Relaxed structures from a DFT study of interstitial F at the coincidence interface of NiAl(110) with O-terminated α-quartz SiO2(0001)

They can include metastable forms and reference structures, such as a clean host or a free molecule. Learned potentials proposed many of the starting structures, and made any amorphous part.

A periodic cell (Al92FNi92O96Si40), relaxed in r2SCAN with the first 54 atoms held:
321
Lattice="8.5906 0 0 0 20.2483 0 -0.2055 -1.1179 22.9978" pbc="T T T"
Al 0.323 1.729 0.011
Al 5.979 9.548 0.025
Al 0.394 13.598 -0.001
Ni 4.376 11.595 0.145
Ni 4.623 15.631 0.084
Ni 7.573 15.771 0.084
Al 6.074 5.73 0.183
Ni 1.766 19.882 0.2
Ni 4.412 19.917 0.238
Ni 7.407 20.069 0.189
Ni 7.306 3.6 0.286
Ni 2.131 4.267 0.263
Ni 1.568 7.398 0.301
Ni 7.726 11.599 0.334
Ni 4.506 3.777 0.377
Ni 7.671 7.635 0.387
Ni 3.167 9.546 0.438
Ni 1.755 11.624 0.533
O 2.204 10.683 20.132
Si 1.721 12.199 20.113
Si 6.151 -0.818 20.418
Si 1.805 7.101 20.401
Si 5.924 9.851 20.381
Si 6.051 14.707 20.443
Si 1.688 17.089 20.406
Si 5.831 4.633 20.533
Si 1.35 2.234 20.606
O 5.475 0.411 21.19
O 1.165 8.38 21.202
O 6.087 8.532 21.294
O 2.344 15.921 21.348
O 1.01 3.581 21.419
O 5.422 11.062 21.354
O 6.557 13.489 21.383
O 5.229 15.69 21.448
O 6.41 18.176 21.432
O 2.326 6.003 21.451
Al 2.36 9.73 21.535
O 0.728 17.831 21.503
O 6.87 3.853 21.569
O 1.46 12.817 21.64
O 1.416 0.973 21.668
O 4.889 5.296 21.715
Al -0.101 4.444 22.546
Al 3.287 5 22.596
Al 5.874 12.322 22.563
Al 5.809 16.915 22.613
Al 5.644 0.659 22.918
Al 0.334 8.46 22.94
Al 3.006 16.685 22.894
Al 0.069 16.781 22.876
Al 2.833 0.674 22.972
Al 2.891 12.56 22.989
Ni 1.487 14.754 22.977
Ni 4.699 13.731 1.819
Ni 4.66 17.789 1.841
Ni 7.377 17.811 1.772
Ni 7.428 13.736 1.913
Al 3.174 15.745 1.938
Ni 1.739 17.77 1.908
Ni 7.426 1.646 2.011
Al 0.364 3.651 2.036
Al 0.331 15.736 1.965
Al 6.059 15.76 1.971
Ni 1.722 1.556 2.066
Ni 4.568 1.604 2.078
Ni 7.557 5.649 2.065
Ni 4.498 5.671 2.066
Al 6.011 7.646 2.085
Al 3.201 7.732 2.054
Ni 7.482 9.661 2.059
Al 6.047 11.707 2.062
Ni 1.759 13.703 2.091
Al 0.27 19.818 2.051
Al 3.126 19.811 2.128
Al 6.004 19.859 2.065
Al 6.002 3.656 2.203
Ni 1.77 5.698 2.183
Ni 4.725 9.705 2.191
Al 3.271 11.681 2.245
Al 3.118 3.589 2.253
Al 0.372 7.694 2.266
Ni 1.691 9.716 2.31
Al 0.286 11.712 2.314
Al 0.279 17.766 3.93
Al 6.035 13.744 4.031
Ni 1.755 15.743 3.951
Ni 7.464 15.75 3.987
Ni 4.621 15.769 3.966
Al 3.184 17.77 3.954
Al 6.042 17.783 3.964
Al 0.282 1.585 4.098
Al 3.144 1.574 4.142
Al 6.038 1.587 4.113
Ni 7.495 3.61 4.115
Al 0.319 5.637 4.144
Al 6.036 5.629 4.109
Ni 4.612 7.644 4.081
Ni 7.445 7.639 4.108
Al 0.301 13.745 4.097
Al 3.225 13.741 4.062
Ni 1.688 19.803 4.086
Ni 4.604 19.794 4.076
Ni 7.46 19.802 4.074
Ni 1.683 3.605 4.18
Ni 4.596 3.601 4.173
Al 3.167 5.635 4.167
Ni 1.801 7.675 4.167
Al 0.29 9.693 4.216
Al 3.217 9.687 4.196
Al 6.071 9.679 4.161
Ni 1.781 11.708 4.23
Ni 4.668 11.705 4.209
Ni 7.425 11.737 4.209
Ni 1.725 17.791 5.923
Al 0.359 15.745 6.034
Al 3.146 15.757 6.018
Al 6.043 15.755 6.024
Ni 4.582 17.795 6.013
Ni 7.494 17.755 5.987
Ni 4.616 1.604 6.149
Ni 7.493 5.641 6.142
Al 6.037 7.643 6.133
Ni 1.78 13.71 6.124
Ni 4.619 13.739 6.125
Ni 7.472 13.74 6.14
Al 0.294 19.805 6.126
Al 3.138 19.819 6.088
Al 6.041 19.803 6.09
Ni 1.68 1.579 6.187
Ni 7.479 1.579 6.187
Al 0.302 3.619 6.217
Al 3.125 3.605 6.169
Al 6.072 3.599 6.183
Ni 4.615 5.6 6.154
Ni 1.715 5.658 6.18
Al 0.313 7.674 6.159
Al 3.202 7.656 6.153
Ni 1.753 9.707 6.215
Ni 4.641 9.675 6.214
Ni 7.467 9.689 6.182
Al 0.305 11.714 6.232
Al 3.216 11.709 6.21
Al 6.057 11.729 6.233
Ni 4.507 15.794 7.978
Ni 7.589 15.75 8.005
Al 6.051 17.737 7.982
Al 0.33 17.776 7.99
Al 3.111 17.797 7.992
Al 3.154 1.574 8.106
Ni 4.541 3.598 8.145
Al 3.162 5.635 8.141
Al 6.085 5.62 8.111
Ni 1.794 7.681 8.129
Ni 7.444 7.67 8.131
Al 0.385 13.725 8.123
Ni 4.557 19.783 8.051
Ni 7.463 19.797 8.145
Al 6.041 1.533 8.176
Al 0.286 1.577 8.248
Al 0.286 5.684 8.23
Ni 4.609 7.65 8.153
Al 0.298 9.689 8.198
Al 3.197 9.674 8.187
Al 6.074 9.691 8.172
Al 3.233 13.729 8.179
Al 5.982 13.808 8.188
Ni 1.793 15.721 8.25
Ni 1.73 19.829 8.231
Ni 1.727 3.623 8.303
Ni 7.55 3.608 8.278
Ni 1.816 11.722 8.254
Ni 4.638 11.696 8.263
Ni 7.405 11.756 8.339
Ni 6.053 15.712 9.796
Ni 4.625 17.762 9.819
Ni 7.54 13.775 9.9
Ni 7.421 17.832 9.855
Ni 4.541 1.596 10.013
Ni 1.783 5.65 10.025
Ni 4.662 5.701 9.966
Ni 4.673 9.644 10.023
Ni 1.683 17.816 9.952
Ni 5.921 -0.469 10.137
Ni 1.847 1.586 10.061
Al 5.965 3.609 10.08
Ni 7.393 5.606 10.144
Ni 0.334 7.631 10.058
Ni 7.459 9.592 10.091
Ni 1.73 9.71 10.051
Ni 1.806 13.651 10.083
Ni 7.388 1.66 10.165
Al 6.077 7.665 10.226
Al 0.141 -0.386 10.328
Al 0.316 11.742 10.318
Al 3.285 15.815 10.315
Al 0.288 15.855 10.288
Al 3.133 7.676 10.427
Al 3.267 11.621 10.352
Al 3.247 3.679 10.506
Al 3.319 19.729 10.467
Al 0.397 3.594 10.604
Al 6.04 11.715 10.57
O 4.579 12.364 11.627
O 3.162 14.545 11.63
O 7.624 11.312 11.686
F 6.081 15.291 11.73
Al 5.875 17.081 11.774
O 0.257 15.381 12.008
Al 5.516 0.895 12.106
Al 0.922 8.048 12.21
Al 1.348 18.363 12.176
O 0.332 -0.407 12.299
O 0.642 4.194 12.306
O 3.62 4.158 12.278
Al 5.254 5.404 12.289
O 7.062 5.588 12.296
O 2.747 7.954 12.304
O 2.929 19.207 12.482
O 7.11 1.446 12.609
Si 3.898 13.501 12.659
O 7.253 17.42 12.8
O 4.532 17.111 12.875
O 4.991 6.873 13.149
O 0.449 9.445 13.097
O 4.457 1.746 13.184
Si 8.342 5.188 13.177
Si 8.104 10.729 13.177
Si 8.193 16.198 13.201
Si 8.278 0.666 13.365
Si 3.997 3.2 13.538
Si 4.002 18.471 13.463
Si 3.805 7.82 13.554
O 2.841 12.66 13.601
O 0.607 6.611 13.695
O 4.963 14.185 13.674
O 0.965 17.271 13.691
O 5.235 19.547 13.705
O 0.781 1.709 13.928
O 6.738 10.367 13.93
O 0.305 11.96 13.879
O 5.277 4.211 13.962
O 4.356 9.26 14.047
O 7.497 15.21 14.291
O 7.648 -0.156 14.632
O 7.789 4.585 14.595
O 2.907 3.102 14.721
Si 1.704 12.184 14.672
O 2.979 7.125 14.762
Si 6.06 14.584 14.802
O 3.219 18.097 14.837
Si 5.676 9.657 14.894
Si 6.157 -0.579 15.079
Si 1.783 17.434 15.148
Si 1.711 2.102 15.184
Si 6.317 4.408 15.232
Si 1.443 6.931 15.161
O 2.006 10.791 15.466
O 6.286 8.327 15.601
O 6.339 13.208 15.601
O 1.758 15.946 15.683
O 2.194 0.693 15.81
O 0.954 8.315 15.834
O 1.521 13.337 15.792
O 5.452 15.684 15.829
O 6.121 18.253 15.815
O 5.474 0.557 15.989
O 5.855 5.715 16.041
O 5.298 10.747 16.009
O 6.219 3.088 16.122
O 1.37 5.652 16.124
O 1.085 18.486 16.139
O 0.958 2.974 16.324
Si 1.54 9.675 16.555
Si 6.058 7.178 16.712
Si 5.746 12.147 16.667
Si 1.575 14.68 16.67
Si 5.753 16.979 16.748
Si 1.68 -0.422 16.864
Si 5.666 1.823 16.964
Si 1.22 4.366 17.104
O 2.832 9.276 17.435
O 4.399 12.685 17.368
O 0.353 10.25 17.495
O 0.19 14.82 17.497
O 4.24 2.211 17.621
O 7.389 7.08 17.635
O 4.756 7.501 17.598
O 2.861 14.746 17.639
O 4.396 17.248 17.595
O 0.443 0.165 17.689
O 6.904 11.919 17.746
O 7.051 16.777 17.695
O 2.954 -0.791 17.769
O 2.564 4.226 18.028
O -0.132 4.636 17.96
O 6.732 1.451 18.095
Si 3.86 8.554 18.443
Si 3.837 13.744 18.439
Si 8.053 11.125 18.532
Si 8.139 15.91 18.515
Si 3.86 18.41 18.598
Si 3.596 3.177 18.743
Si 7.947 5.993 18.692
Si 8.023 0.779 18.771
O 0.806 16.75 19.09
O 4.822 9.608 19.196
O 0.372 12.28 19.235
O 5.099 14.425 19.164
O 5.201 19.081 19.157
O 0.651 6.563 19.433
O 4.844 3.886 19.505
O 0.169 1.972 19.558
O 3.045 7.697 19.555
O 2.93 13.092 19.578
O 6.735 5.66 19.703
O 7.346 10.197 19.651
O 7.59 -0.395 19.782
O 2.765 2.32 19.829
O 7.416 15.306 19.816
O 2.962 17.91 19.837

A periodic cell (Al92FNi92O96Si40), relaxed in r2SCAN with the first 54 atoms held:
321
Lattice="8.5906 0 0 0 20.2483 0 -0.2055 -1.1179 22.9978" pbc="T T T"
Al 0.323 1.729 0.011
Al 5.979 9.548 0.025
Al 0.394 13.598 -0.001
Ni 4.376 11.595 0.145
Ni 4.623 15.631 0.084
Ni 7.573 15.771 0.084
Al 6.074 5.73 0.183
Ni 1.766 19.882 0.2
Ni 4.412 19.917 0.238
Ni 7.407 20.069 0.189
Ni 7.306 3.6 0.286
Ni 2.131 4.267 0.263
Ni 1.568 7.398 0.301
Ni 7.726 11.599 0.334
Ni 4.506 3.777 0.377
Ni 7.671 7.635 0.387
Ni 3.167 9.546 0.438
Ni 1.755 11.624 0.533
O 2.204 10.683 20.132
Si 1.721 12.199 20.113
Si 6.151 -0.818 20.418
Si 1.805 7.101 20.401
Si 5.924 9.851 20.381
Si 6.051 14.707 20.443
Si 1.688 17.089 20.406
Si 5.831 4.633 20.533
Si 1.35 2.234 20.606
O 5.475 0.411 21.19
O 1.165 8.38 21.202
O 6.087 8.532 21.294
O 2.344 15.921 21.348
O 1.01 3.581 21.419
O 5.422 11.062 21.354
O 6.557 13.489 21.383
O 5.229 15.69 21.448
O 6.41 18.176 21.432
O 2.326 6.003 21.451
Al 2.36 9.73 21.535
O 0.728 17.831 21.503
O 6.87 3.853 21.569
O 1.46 12.817 21.64
O 1.416 0.973 21.668
O 4.889 5.296 21.715
Al -0.101 4.444 22.546
Al 3.287 5 22.596
Al 5.874 12.322 22.563
Al 5.809 16.915 22.613
Al 5.644 0.659 22.918
Al 0.334 8.46 22.94
Al 3.006 16.685 22.894
Al 0.069 16.781 22.876
Al 2.833 0.674 22.972
Al 2.891 12.56 22.989
Ni 1.487 14.754 22.977
Ni 4.703 13.742 1.824
Ni 4.665 17.8 1.828
Ni 7.378 17.823 1.764
Ni 7.43 13.745 1.924
Al 3.178 15.753 1.939
Ni 1.741 17.778 1.893
Ni 1.728 1.578 2.047
Ni 7.423 1.665 1.99
Al 0.367 3.674 2.022
Al 0.332 15.744 1.964
Al 6.063 15.769 1.973
Al 0.275 19.836 2.023
Al 6.003 19.877 2.04
Ni 4.569 1.626 2.058
Ni 4.501 5.687 2.067
Ni 7.559 5.67 2.07
Al 6.011 7.665 2.084
Al 3.201 7.75 2.06
Ni 7.484 9.675 2.057
Al 6.051 11.724 2.074
Ni 1.761 13.716 2.101
Al 3.127 19.829 2.105
Al 3.122 3.616 2.247
Al 6.006 3.684 2.197
Ni 1.77 5.717 2.186
Ni 4.722 9.726 2.192
Al 0.378 7.723 2.266
Ni 1.701 9.743 2.32
Al 0.286 11.735 2.324
Al 3.272 11.71 2.256
Ni 1.755 15.771 3.95
Al 0.281 17.79 3.896
Al 3.187 17.795 3.922
Al 6.05 17.813 3.942
Ni 4.63 15.803 3.972
Ni 7.469 15.78 3.994
Ni 1.69 19.834 4.031
Ni 4.608 19.829 4.023
Ni 7.468 19.839 4.013
Al 0.287 1.628 4.051
Al 3.15 1.617 4.108
Al 6.043 1.629 4.077
Ni 7.503 3.651 4.101
Al 0.322 5.682 4.146
Al 6.044 5.67 4.107
Ni 4.616 7.681 4.086
Ni 7.449 7.684 4.107
Al 0.304 13.776 4.124
Al 3.229 13.774 4.088
Al 6.04 13.778 4.053
Ni 4.604 3.643 4.161
Ni 1.685 3.652 4.161
Al 3.171 5.68 4.165
Ni 1.804 7.715 4.173
Al 0.294 9.736 4.222
Al 3.223 9.731 4.21
Al 6.072 9.723 4.164
Ni 4.674 11.748 4.23
Ni 7.43 11.779 4.237
Ni 1.781 11.752 4.255
Ni 1.721 17.823 5.876
Al 0.364 15.786 6.046
Al 3.159 15.801 6.012
Al 6.044 15.804 6.027
Ni 7.521 17.797 5.954
Ni 4.584 17.854 5.957
Al 0.314 19.851 6.038
Al 3.127 19.875 6.006
Al 6.063 19.865 6.006
Ni 1.675 1.646 6.115
Ni 7.498 1.639 6.127
Ni 4.634 1.665 6.102
Al 3.129 3.669 6.139
Ni 7.5 5.709 6.149
Al 6.039 7.707 6.136
Al 0.31 3.688 6.197
Al 6.088 3.662 6.166
Ni 1.72 5.726 6.183
Ni 4.625 5.657 6.152
Al 0.319 7.738 6.166
Al 3.209 7.722 6.16
Ni 4.648 9.744 6.236
Ni 7.469 9.743 6.178
Ni 1.753 9.772 6.227
Al 3.218 11.774 6.236
Ni 1.784 13.768 6.174
Ni 4.635 13.792 6.175
Ni 7.468 13.801 6.199
Al 0.304 11.784 6.265
Al 6.065 11.796 6.267
Ni 4.547 -0.385 7.903
Al 6.06 17.844 7.882
Al 3.089 17.867 7.902
Al 3.141 1.651 8.024
Ni 7.576 15.84 8.025
Ni 4.524 15.879 7.978
Al 0.385 17.836 7.973
Ni 7.548 19.843 8.01
Ni 1.706 -0.353 8.144
Al 6.094 1.592 8.128
Ni 4.547 3.668 8.1
Al 3.176 5.711 8.132
Al 6.093 5.696 8.113
Ni 1.803 7.761 8.139
Ni 7.445 7.76 8.131
Al 0.295 1.654 8.19
Al 0.293 5.764 8.235
Ni 4.618 7.73 8.164
Al 0.296 9.774 8.211
Al 3.198 9.757 8.206
Al 6.086 9.784 8.188
Al 0.377 13.824 8.194
Al 3.242 13.818 8.23
Ni 1.813 15.799 8.209
Ni 1.74 3.706 8.269
Ni 7.575 3.686 8.263
Ni 1.805 11.816 8.286
Ni 4.641 11.784 8.292
Al 5.989 13.921 8.307
Ni 7.41 11.888 8.394
Ni 4.591 17.881 9.662
Ni 7.411 17.927 9.747
Ni 6 -0.345 9.836
Ni 4.555 1.713 9.904
Ni 6.016 15.962 9.865
Ni 1.829 1.679 9.997
Al 5.974 3.684 10.032
Ni 1.805 5.721 10.022
Ni 4.662 5.772 9.967
Ni 4.683 9.715 10.039
Ni 7.543 13.918 10.05
Ni 1.812 17.868 10.015
Al 3.297 -0.352 10.069
Ni 0.326 7.685 10.058
Ni 7.463 9.676 10.111
Ni 1.724 9.771 10.066
Ni 7.481 1.778 10.171
Ni 7.404 5.659 10.155
Al 6.097 7.728 10.234
Ni 1.832 13.759 10.15
Al 0.29 16.031 10.186
Al 0.185 -0.341 10.27
Al 0.328 11.829 10.345
Al 3.143 7.746 10.432
Al 3.247 11.681 10.359
Al 3.267 3.74 10.482
Al 0.436 3.69 10.614
Al 6.033 11.832 10.572
Al 3.463 16.278 11.028
O 4.522 12.426 11.637
O 7.624 11.301 11.682
O 3.082 14.635 11.731
Al 5.861 17.805 11.685
O 8.479 15.284 11.763
Al 5.548 1.065 11.905
O 0.213 -0.464 12.23
Al 0.913 8.001 12.222
O 3.684 4.078 12.269
O 0.652 4.178 12.348
Al 5.237 5.365 12.298
O 7.045 5.538 12.317
O 2.741 7.956 12.309
Al 1.299 18.354 12.252
F 5.717 19.544 12.287
O 7.195 1.542 12.379
O 4.313 17.145 12.5
Si 3.854 13.537 12.685
O 6.931 17.204 12.906
O 0.416 9.399 13.096
Si 7.989 16.045 13.094
O 4.58 1.662 13.213
Si 8.326 5.158 13.206
O 4.965 6.828 13.16
Si 8.104 10.703 13.167
Si 8.163 0.633 13.29
O 2.569 18.966 13.252
Si 4.034 3.106 13.535
O 4.991 14.305 13.544
Si 3.8 7.803 13.555
O 0.731 17.004 13.627
O 0.596 6.589 13.704
O 2.868 12.699 13.691
O 0.341 11.926 13.844
Si 3.75 18.025 13.763
O 0.675 1.582 13.985
O 5.262 4.159 14.005
O 4.381 9.239 14.022
O 6.745 10.387 13.957
O 7.504 14.942 14.17
O 7.364 -0.198 14.436
O 4.887 18.869 14.463
O 2.866 2.996 14.633
O 7.775 4.567 14.626
Si 1.705 12.131 14.694
O 2.966 7.137 14.77
Si 6.029 14.591 14.765
O 3.096 16.981 14.824
Si 5.682 9.64 14.893
Si 1.524 17.115 15.116
Si 1.674 2.031 15.167
Si 1.436 6.903 15.168
Si 6.084 -0.713 15.283
Si 6.301 4.386 15.265
O 2.018 10.717 15.436
O 6.296 8.312 15.599
O 6.121 13.241 15.632
O 5.574 15.859 15.661
O 2.223 0.681 15.847
O 0.933 8.274 15.857
O 1.464 13.22 15.86
O 1.084 15.83 15.93
O 1.15 18.481 15.872
O 5.445 0.553 16.036
O 5.836 5.707 16.047
O 5.266 10.712 16.014
O 1.386 5.613 16.113
O 6.215 3.086 16.182
O 0.952 2.946 16.297
O 6.522 18.358 16.292
Si 1.543 9.631 16.555
Si 6.067 7.166 16.715
Si 5.695 12.103 16.696
Si 1.71 -0.532 16.775
Si 1.485 14.526 16.788
Si 5.921 16.944 16.819
Si 5.688 1.798 17.005
Si 1.224 4.325 17.092
O 2.837 9.242 17.43
O 0.373 10.236 17.492
O 4.378 12.554 17.498
O 2.944 14.719 17.478
O 7.405 7.053 17.623
O 4.779 7.5 17.617
O 2.989 19.252 17.626
O 0.484 -0.013 17.681
O 4.273 2.164 17.692
O 6.943 11.903 17.678
O 7.156 16.4 17.677
O 4.556 17.143 17.678
O 0.313 14.456 17.894
O 2.57 4.179 18.012
O -0.117 4.613 17.963
O 6.813 1.402 18.069
Si 3.837 13.746 18.427
Si 3.868 8.544 18.452
Si 8.052 11.099 18.517
Si 8.229 15.723 18.635
Si 3.906 18.331 18.581
Si 8.086 0.694 18.739
Si 7.96 5.973 18.689
Si 3.606 3.162 18.763
O 5.117 14.419 19.148
O 0.845 16.697 19.085
O 4.804 9.613 19.21
O 5.186 19.101 19.163
O 0.337 12.214 19.294
O 0.661 6.557 19.427
O 0.247 1.906 19.495
O 4.849 3.906 19.496
O 2.847 13.182 19.547
O 3.051 7.689 19.561
O 7.323 10.161 19.61
O 6.752 5.651 19.707
O 7.602 -0.421 19.793
O 2.969 17.896 19.823
O 2.793 2.341 19.884
O 7.452 15.341 19.977

A periodic cell (Al92Ni92O96Si40), relaxed in r2SCAN with the first 54 atoms held:
320
Lattice="8.5906 0 0 0 20.2483 0 -0.2055 -1.1179 22.9978" pbc="T T T"
Al 0.323 1.729 0.011
Al 5.979 9.548 0.025
Al 0.394 13.598 -0.001
Ni 4.376 11.595 0.145
Ni 4.623 15.631 0.084
Ni 7.573 15.771 0.084
Al 6.074 5.73 0.183
Ni 1.766 19.882 0.2
Ni 4.412 19.917 0.238
Ni 7.407 20.069 0.189
Ni 7.306 3.6 0.286
Ni 2.131 4.267 0.263
Ni 1.568 7.398 0.301
Ni 7.726 11.599 0.334
Ni 4.506 3.777 0.377
Ni 7.671 7.635 0.387
Ni 3.167 9.546 0.438
Ni 1.755 11.624 0.533
O 2.204 10.683 20.132
Si 1.721 12.199 20.113
Si 6.151 -0.818 20.418
Si 1.805 7.101 20.401
Si 5.924 9.851 20.381
Si 6.051 14.707 20.443
Si 1.688 17.089 20.406
Si 5.831 4.633 20.533
Si 1.35 2.234 20.606
O 5.475 0.411 21.19
O 1.165 8.38 21.202
O 6.087 8.532 21.294
O 2.344 15.921 21.348
O 1.01 3.581 21.419
O 5.422 11.062 21.354
O 6.557 13.489 21.383
O 5.229 15.69 21.448
O 6.41 18.176 21.432
O 2.326 6.003 21.451
Al 2.36 9.73 21.535
O 0.728 17.831 21.503
O 6.87 3.853 21.569
O 1.46 12.817 21.64
O 1.416 0.973 21.668
O 4.889 5.296 21.715
Al -0.101 4.444 22.546
Al 3.287 5 22.596
Al 5.874 12.322 22.563
Al 5.809 16.915 22.613
Al 5.644 0.659 22.918
Al 0.334 8.46 22.94
Al 3.006 16.685 22.894
Al 0.069 16.781 22.876
Al 2.833 0.674 22.972
Al 2.891 12.56 22.989
Ni 1.487 14.754 22.977
Ni 4.701 13.745 1.828
Ni 4.661 17.802 1.836
Ni 7.377 17.824 1.77
Ni 7.427 13.749 1.925
Al 3.176 15.757 1.943
Ni 1.738 17.779 1.9
Ni 1.725 1.576 2.049
Ni 7.421 1.665 1.994
Al 0.365 3.674 2.021
Al 0.328 15.748 1.97
Al 6.06 15.774 1.979
Al 0.272 19.836 2.034
Ni 4.565 1.623 2.058
Ni 4.497 5.687 2.067
Ni 7.557 5.67 2.068
Al 6.008 7.666 2.084
Al 3.198 7.751 2.06
Ni 7.481 9.677 2.056
Al 6.049 11.726 2.073
Ni 1.758 13.721 2.099
Al 3.122 19.828 2.114
Al 6.003 19.878 2.05
Al 3.118 3.615 2.244
Al 6.002 3.683 2.197
Ni 1.765 5.718 2.182
Ni 4.721 9.727 2.19
Al 0.374 7.724 2.266
Ni 1.697 9.744 2.319
Al 0.284 11.739 2.323
Al 3.27 11.712 2.255
Al 0.277 17.796 3.913
Al 3.181 17.799 3.939
Ni 1.752 15.777 3.958
Ni 4.624 15.807 3.984
Ni 7.463 15.784 4.005
Al 6.045 17.818 3.956
Ni 4.6 19.831 4.04
Ni 7.466 19.844 4.039
Al 0.285 1.628 4.058
Al 3.141 1.615 4.11
Al 6.034 1.63 4.081
Ni 7.5 3.654 4.095
Al 0.318 5.684 4.143
Al 6.036 5.672 4.106
Ni 4.612 7.686 4.085
Ni 7.443 7.683 4.109
Al 0.3 13.782 4.123
Al 3.222 13.779 4.088
Al 6.035 13.783 4.057
Ni 1.686 19.839 4.061
Ni 4.589 3.648 4.156
Ni 1.684 3.656 4.159
Al 3.165 5.684 4.162
Ni 1.799 7.72 4.172
Al 0.287 9.739 4.221
Al 3.218 9.734 4.207
Al 6.068 9.726 4.164
Ni 4.668 11.752 4.224
Ni 7.426 11.783 4.231
Ni 1.776 11.754 4.251
Ni 1.714 17.841 5.902
Al 3.148 15.812 6.032
Al 6.036 15.811 6.046
Ni 7.511 17.804 5.973
Ni 4.576 17.857 5.982
Al 6.05 19.866 6.031
Ni 1.679 1.642 6.127
Ni 7.492 1.646 6.119
Ni 4.602 1.669 6.096
Al 3.12 3.673 6.148
Al 6.07 3.669 6.149
Ni 7.492 5.705 6.144
Al 6.033 7.71 6.136
Al 0.361 15.795 6.057
Al 0.291 19.859 6.085
Al 3.135 19.878 6.051
Al 0.308 3.69 6.187
Ni 1.718 5.731 6.179
Ni 4.609 5.666 6.153
Al 0.31 7.741 6.163
Al 3.203 7.725 6.159
Ni 4.64 9.747 6.232
Ni 1.747 9.773 6.223
Ni 7.464 9.752 6.184
Al 3.211 11.777 6.232
Ni 1.778 13.773 6.17
Ni 4.618 13.804 6.174
Ni 7.467 13.809 6.197
Al 0.301 11.786 6.259
Al 6.055 11.801 6.258
Al 6.058 17.836 7.915
Al 3.083 17.878 7.937
Ni 4.596 -0.378 7.983
Ni 7.583 15.838 8.044
Ni 4.503 15.882 8.017
Al 0.362 17.849 7.993
Ni 7.467 -0.373 8.099
Al 3.139 1.647 8.053
Al 6.047 1.618 8.069
Ni 4.542 3.679 8.111
Al 3.157 5.71 8.146
Al 6.087 5.7 8.108
Ni 1.791 7.76 8.133
Ni 7.44 7.76 8.132
Ni 1.69 -0.353 8.182
Al 0.291 1.655 8.176
Ni 7.55 3.691 8.223
Al 0.284 5.762 8.222
Ni 4.608 7.726 8.164
Al 0.292 9.771 8.212
Al 3.191 9.754 8.202
Al 6.074 9.778 8.187
Al 0.378 13.818 8.19
Al 3.227 13.816 8.232
Ni 1.798 15.805 8.242
Ni 1.723 3.7 8.278
Ni 1.801 11.811 8.283
Ni 4.632 11.779 8.285
Al 5.972 13.909 8.27
Ni 7.408 11.865 8.371
Ni 4.58 17.861 9.693
Ni 7.43 17.91 9.788
Ni 4.586 1.694 9.902
Ni 6.039 15.93 9.863
Ni 1.809 1.657 10.01
Ni 7.373 1.71 10.033
Al 5.984 3.679 10.041
Ni 1.761 5.707 10.028
Ni 4.667 5.762 9.962
Ni 4.67 9.711 10.037
Ni 7.501 13.896 9.996
Ni 1.759 17.877 10.024
Al 3.299 -0.366 10.136
Ni 7.41 5.659 10.146
Ni 0.322 7.69 10.056
Ni 7.452 9.676 10.111
Ni 1.724 9.771 10.066
Ni 5.927 -0.428 10.155
Al 6.089 7.725 10.229
Ni 1.817 13.76 10.151
Al 0.104 -0.314 10.339
Al 0.317 11.833 10.343
Al 0.267 15.985 10.262
Al 3.132 7.732 10.42
Al 3.242 11.684 10.359
Al 3.245 3.732 10.466
Al 0.384 3.63 10.603
Al 6.031 11.818 10.564
Al 3.421 16.26 11.005
O 4.534 12.419 11.633
O 7.626 11.299 11.688
Al 5.935 17.704 11.659
O 3.11 14.633 11.751
Al 5.593 1.098 11.939
O 0.01 15.342 11.907
Al 0.922 7.997 12.218
Al 1.296 18.408 12.244
O 0.194 -0.421 12.279
O 3.636 4.123 12.252
O 0.633 4.164 12.324
Al 5.251 5.37 12.286
O 7.058 5.571 12.307
O 2.749 7.951 12.3
O 4.329 17.156 12.463
Si 3.896 13.537 12.691
O 7.073 1.518 12.757
O 6.987 17.253 12.968
O 4.427 1.672 13.096
O 0.433 9.398 13.091
O 2.638 19.127 13.079
Si 8.332 5.16 13.192
O 4.965 6.818 13.165
Si 8.124 10.704 13.169
Si 8.072 16.117 13.199
Si 8.206 0.627 13.419
Si 3.998 3.131 13.497
Si 3.808 7.807 13.548
O 5.069 14.298 13.522
Si 3.852 18.244 13.592
O 0.614 6.583 13.699
O 2.917 12.709 13.716
O 0.836 17.125 13.671
O 0.379 11.93 13.823
O 5.283 4.134 13.941
O 5.137 19.186 13.876
O 0.77 1.59 13.995
O 4.405 9.243 13.997
O 6.779 10.385 13.984
O 7.542 15.05 14.3
O 7.57 -0.276 14.624
O 7.779 4.571 14.612
O 2.909 3.047 14.679
Si 1.731 12.138 14.694
O 2.97 7.162 14.772
Si 6.068 14.541 14.787
Si 5.702 9.617 14.889
O 3.285 17.392 14.858
Si 6.096 -0.686 15.142
Si 1.695 17.245 15.125
Si 1.73 2.055 15.195
Si 6.298 4.366 15.226
Si 1.442 6.91 15.168
O 2.028 10.723 15.444
O 6.193 13.129 15.547
O 6.298 8.269 15.571
O 5.492 15.664 15.8
O 1.385 15.857 15.811
O 5.42 0.549 15.924
O 2.28 0.707 15.882
O 0.929 8.28 15.855
O 1.471 13.228 15.855
O 5.812 5.674 16.024
O 5.284 10.656 16.042
O 1.176 18.512 15.952
O 6.211 3.063 16.139
O 1.396 5.622 16.118
O 6.147 18.262 16.066
O 0.97 2.952 16.312
Si 1.545 9.633 16.557
Si 6.058 7.132 16.693
Si 5.716 12.071 16.673
Si 1.519 14.557 16.748
Si 1.764 -0.493 16.825
Si 5.803 16.882 16.821
Si 5.69 1.762 16.944
Si 1.248 4.333 17.098
O 2.838 9.235 17.433
O 4.396 12.582 17.435
O 0.375 10.237 17.497
O 2.917 14.698 17.545
O 7.399 7.018 17.598
O 4.779 7.487 17.603
O 3.057 19.274 17.639
O 4.3 2.136 17.684
O 6.94 11.905 17.69
O 0.238 14.582 17.731
O 7.153 16.599 17.655
O 0.563 0.017 17.755
O 4.494 17.064 17.76
O 6.834 1.333 17.976
O 2.608 4.177 17.997
O -0.088 4.606 17.98
Si 3.874 8.533 18.445
Si 3.851 13.719 18.431
Si 8.06 11.11 18.52
Si 8.193 15.805 18.578
Si 3.909 18.318 18.613
Si 8.092 0.706 18.748
Si 3.624 3.14 18.749
Si 7.963 5.966 18.685
O 5.125 14.398 19.149
O 0.847 16.707 19.079
O 4.816 9.602 19.201
O 5.211 19.071 19.156
O 0.358 12.251 19.258
O 0.653 6.572 19.426
O 0.2 1.935 19.526
O 4.857 3.878 19.506
O 3.055 7.682 19.559
O 7.334 10.185 19.628
O 2.896 13.133 19.569
O 6.749 5.646 19.698
O 7.599 -0.411 19.796
O 2.777 2.321 19.849
O 7.427 15.346 19.906
O 2.954 17.933 19.853
